Relaxed surfaces of KGe5Ni10 (P4/mmm)

Miller indices refer to the conventional cell with roughly a = 3.6 Å, c = 17.7 Å. A slab's termination, or an adsorbate's site, needn't be the most stable one. Unless it was free, the lattice is the bulk crystal's, which may come from another functional.

A (001) slab (10 Ge, 2 K and 20 Ni atoms), relaxed in RPBE:
32
Lattice="5.1672 0 0 0 5.1672 0 0 0 33.7417" pbc="T T F"
K 0 0 8.072
Ge 2.584 0 10.162
Ge 0 2.584 10.162
Ni 1.29 1.29 11.716
Ni 3.877 1.29 11.716
Ni 1.29 3.877 11.716
Ni 3.877 3.877 11.716
Ge 0 0 13.424
Ge 2.584 2.584 13.414
Ni 2.584 0 13.551
Ni 0 2.584 13.551
Ni 1.292 1.292 15.291
Ni 3.875 1.292 15.291
Ni 1.292 3.875 15.291
Ni 3.875 3.875 15.291
Ge 0 0 16.871
Ge 2.584 2.584 16.871
Ni 1.292 1.292 18.451
Ni 3.876 1.292 18.451
Ni 1.292 3.876 18.451
Ni 3.876 3.876 18.451
Ni 2.584 0 20.191
Ni 0 2.584 20.191
Ge 0 0 20.328
Ge 2.584 2.584 20.318
Ni 1.294 1.294 22.025
Ni 3.873 1.294 22.025
Ni 1.294 3.873 22.025
Ni 3.873 3.873 22.025
Ge 2.584 0 23.58
Ge 0 2.584 23.58
K 2.584 2.584 25.67

A (001) slab with H added as an adsorbate (10 Ge, 1 H, 2 K and 20 Ni atoms), relaxed in RPBE with the first 29 atoms held:
33
Lattice="5.1672 0 0 0 5.1672 0 0 0 33.7417" pbc="T T F"
K 0 0 6.822
Ge 2.584 0 8.912
Ge 0 2.584 8.912
Ni 1.29 1.29 10.466
Ni 3.877 1.29 10.466
Ni 1.29 3.877 10.466
Ni 3.877 3.877 10.466
Ge 0 0 12.174
Ge 2.584 2.584 12.164
Ni 2.584 0 12.301
Ni 0 2.584 12.301
Ni 1.292 1.292 14.041
Ni 3.875 1.292 14.041
Ni 1.292 3.875 14.041
Ni 3.875 3.875 14.041
Ge 0 0 15.621
Ge 2.584 2.584 15.621
Ni 1.292 1.292 17.201
Ni 3.876 1.292 17.201
Ni 1.292 3.876 17.201
Ni 3.876 3.876 17.201
Ni 2.584 0 18.941
Ni 0 2.584 18.941
Ge 0 0 19.078
Ge 2.584 2.584 19.068
Ni 1.294 1.294 20.775
Ni 3.873 1.294 20.775
Ni 1.294 3.873 20.775
Ni 3.873 3.873 20.775
Ge 0 2.584 22.204
Ge 2.584 0 22.342
H 0 2.584 23.836
K 2.584 2.584 24.419

A (001) slab with H added as an adsorbate (10 Ge, 1 H, 2 K and 20 Ni atoms), relaxed in RPBE with the first 29 atoms held:
33
Lattice="5.1672 0 0 0 5.1672 0 0 0 33.7417" pbc="T T F"
K 0 0 6.822
Ge 2.584 0 8.912
Ge 0 2.584 8.912
Ni 1.29 1.29 10.466
Ni 3.877 1.29 10.466
Ni 1.29 3.877 10.466
Ni 3.877 3.877 10.466
Ge 0 0 12.174
Ge 2.584 2.584 12.164
Ni 2.584 0 12.301
Ni 0 2.584 12.301
Ni 1.292 1.292 14.041
Ni 3.875 1.292 14.041
Ni 1.292 3.875 14.041
Ni 3.875 3.875 14.041
Ge 0 0 15.621
Ge 2.584 2.584 15.621
Ni 1.292 1.292 17.201
Ni 3.876 1.292 17.201
Ni 1.292 3.876 17.201
Ni 3.876 3.876 17.201
Ni 2.584 0 18.941
Ni 0 2.584 18.941
Ge 0 0 19.078
Ge 2.584 2.584 19.068
Ni 1.294 1.294 20.775
Ni 3.873 1.294 20.775
Ni 1.294 3.873 20.775
Ni 3.873 3.873 20.775
H 0 0.896 21.734
Ge 0 2.758 22.411
Ge 2.584 5.148 22.359
K 2.584 2.539 24.473

A (001) slab with H added as an adsorbate (10 Ge, 1 H, 2 K and 20 Ni atoms), relaxed in RPBE with the first 29 atoms held:
33
Lattice="5.1672 0 0 0 5.1672 0 0 0 33.7417" pbc="T T F"
K 0 0 6.822
Ge 2.584 0 8.912
Ge 0 2.584 8.912
Ni 1.29 1.29 10.466
Ni 3.877 1.29 10.466
Ni 1.29 3.877 10.466
Ni 3.877 3.877 10.466
Ge 0 0 12.174
Ge 2.584 2.584 12.164
Ni 2.584 0 12.301
Ni 0 2.584 12.301
Ni 1.292 1.292 14.041
Ni 3.875 1.292 14.041
Ni 1.292 3.875 14.041
Ni 3.875 3.875 14.041
Ge 0 0 15.621
Ge 2.584 2.584 15.621
Ni 1.292 1.292 17.201
Ni 3.876 1.292 17.201
Ni 1.292 3.876 17.201
Ni 3.876 3.876 17.201
Ni 2.584 0 18.941
Ni 0 2.584 18.941
Ge 0 0 19.078
Ge 2.584 2.584 19.068
Ni 1.294 1.294 20.775
Ni 3.873 1.294 20.775
Ni 1.294 3.873 20.775
Ni 3.873 3.873 20.775
H 4.924 4.924 21.469
Ge 2.551 0.003 22.37
Ge 0.003 2.551 22.37
K 2.588 2.588 24.45
